Relaxed crystal structures

Ca4C3 (P6/mmm), relaxed in r2SCAN:
{"group": "P6/mmm", "cell": {"a": 10.988, "c": 3.704}, "sites": [["Ca", "2c", "1/3", "2/3", 0], ["Ca", "6k", 0.344, 0, 0.5], ["C", "6l", 0.4657, 0.9314, 0]]}

Ca4C3 (C2/m), relaxed in r2SCAN:
{"group": "C2/m", "cell": {"a": 5.506, "b": 5.369, "c": 10.265, "beta": 96.86}, "sites": [["Ca", "4i", 0.6545, 0, 0.1357], ["Ca", "4i", 0.2196, 0, 0.3676], ["C", "2a", 0, 0, 0], ["C", "4i", 0.1597, 0, 0.1087]]}

Ca4C3 (R-3), relaxed in r2SCAN:
{"group": "R-3", "cell": {"a": 8.009, "c": 19.324}, "sites": [["Ca", "6c", "2/3", "1/3", 0.0635], ["Ca", "18f", 0.6655, 0.7894, 0.0836], ["C", "18f", 0.5352, 0.9542, 0.016]]}

Ca4C3 (C2/m), relaxed in r2SCAN:
{"group": "C2/m", "cell": {"a": 5.427, "b": 5.318, "c": 119.246, "beta": 89.04}, "sites": [["C", "2a", 0, 0, 0], ["C", "4i", 0.7437, 0, 0.0428], ["C", "4i", 0.4873, 0, 0.0856], ["C", "4i", 0.231, 0, 0.1284], ["C", "4i", 0.9747, 0, 0.1712], ["C", "4i", 0.7227, 0, 0.2141], ["C", "4i", 0.1267, 0, 0.0095], ["C", "4i", 0.6169, 0, 0.0333], ["C", "4i", 0.8704, 0, 0.0523], ["C", "4i", 0.3606, 0, 0.0761], ["C", "4i", 0.614, 0, 0.0951], ["C", "4i", 0.1043, 0, 0.1189], ["C", "4i", 0.3577, 0, 0.1379], ["C", "4i", 0.8478, 0, 0.1617], ["C", "4i", 0.1017, 0, 0.1806], ["C", "4i", 0.5929, 0, 0.2047], ["C", "4i", 0.8487, 0, 0.2236], ["Ca", "4i", 0.616, 0, 0.0121], ["Ca", "4i", 0.1277, 0, 0.0307], ["Ca", "4i", 0.3597, 0, 0.0549], ["Ca", "4i", 0.8714, 0, 0.0735], ["Ca", "4i", 0.1034, 0, 0.0977], ["Ca", "4i", 0.615, 0, 0.1163], ["Ca", "4i", 0.8471, 0, 0.1405], ["Ca", "4i", 0.3589, 0, 0.1591], ["Ca", "4i", 0.5915, 0, 0.1833], ["Ca", "4i", 0.1011, 0, 0.2018], ["Ca", "4i", 0.3347, 0, 0.2256], ["Ca", "4i", 0.8422, 0, 0.2458], ["Ca", "4i", 0.335, 0, 0.2692], ["Ca", "4i", 0.8271, 0, 0.2934], ["Ca", "4i", 0.3186, 0, 0.3177], ["Ca", "4i", 0.8097, 0, 0.3419], ["Ca", "4i", 0.3005, 0, 0.3663], ["Ca", "4i", 0.7913, 0, 0.3906], ["Ca", "4i", 0.2821, 0, 0.4149], ["Ca", "4i", 0.7729, 0, 0.4392], ["Ca", "4i", 0.2638, 0, 0.4635], ["Ca", "4i", 0.7546, 0, 0.4878]]}

Ca4C3 (P-1), relaxed in r2SCAN:
{"group": "P-1", "cell": {"a": 6.641, "b": 3.888, "c": 7.209, "alpha": 75.11, "beta": 72.92, "gamma": 59.47}, "sites": [["Ca", "2i", 0.7955, 0.3395, 0.3163], ["Ca", "2i", 0.3291, 0.3186, 0.1738], ["C", "1a", 0, 0, 0], ["C", "2i", 0.21, 0.0005, -0.0467]]}

Ca4C3 (C2/m), relaxed in r2SCAN:
{"group": "I2/m", "cell": {"a": 5.434, "b": 5.247, "c": 10.901, "beta": 99.74}, "sites": [["Ca", "4i", 0.6824, 0, 0.1311], ["Ca", "4i", 0.2674, 0, 0.3619], ["C", "2a", 0, 0, 0], ["C", "4i", 0.1857, 0, 0.0974]]}

Ca4C3 (P2/m), relaxed in r2SCAN:
{"group": "P2/m", "cell": {"a": 5.473, "b": 16.16, "c": 5.275, "beta": 100.61}, "sites": [["C", "1a", 0, 0, 0], ["C", "2m", 0.1727, 0, 0.2153], ["Ca", "2m", 0.688, 0, 0.2793], ["C", "2j", 0.5, 0.1628, 0], ["C", "4o", 0.6796, 0.1636, 0.2094], ["Ca", "4o", 0.1952, 0.161, 0.2873], ["Ca", "4o", 0.7403, 0.326, 0.2453], ["Ca", "2n", 0.2476, 0.5, 0.2526]]}

Ca4C3 (Pc), relaxed in r2SCAN:
{"group": "Pc", "cell": {"a": 3.804, "b": 64.779, "c": 5.356, "beta": 134.81}, "sites": [["Ca", "2a", 0, 0.0171, 0], ["Ca", "2a", -0.0245, 0.0963, 0.7346], ["Ca", "2a", -0.0082, 0.062, 0.2349], ["Ca", "2a", -0.0534, 0.2989, 0.7246], ["Ca", "2a", -0.0546, 0.3879, 0.7241], ["Ca", "2a", -0.0548, 0.4326, 0.2241], ["Ca", "2a", -0.0548, 0.4775, 0.724], ["Ca", "2a", -0.0543, 0.3433, 0.2242], ["Ca", "2a", -0.0516, 0.2559, 0.2254], ["Ca", "2a", -0.0238, 0.2189, 0.7394], ["Ca", "2a", 0.4602, 0.175, -0.0195], ["Ca", "2a", 0.493, 0.141, 0.4972], ["C", "2a", -0.0012, 0.0221, 0.4889], ["C", "2a", -0.0038, 0.0396, 0.6174], ["C", "2a", -0.0077, 0.0571, 0.7452], ["C", "2a", -0.0041, 0.1011, 0.2451], ["C", "2a", -0.0509, 0.2151, 0.2257], ["C", "2a", 0.2091, 0.1977, 0.3554], ["C", "2a", 0.4761, 0.1803, 0.4886], ["C", "2a", 0.4738, 0.136, -0.0129], ["C", "2a", 0.7348, 0.1186, 0.1164]]}
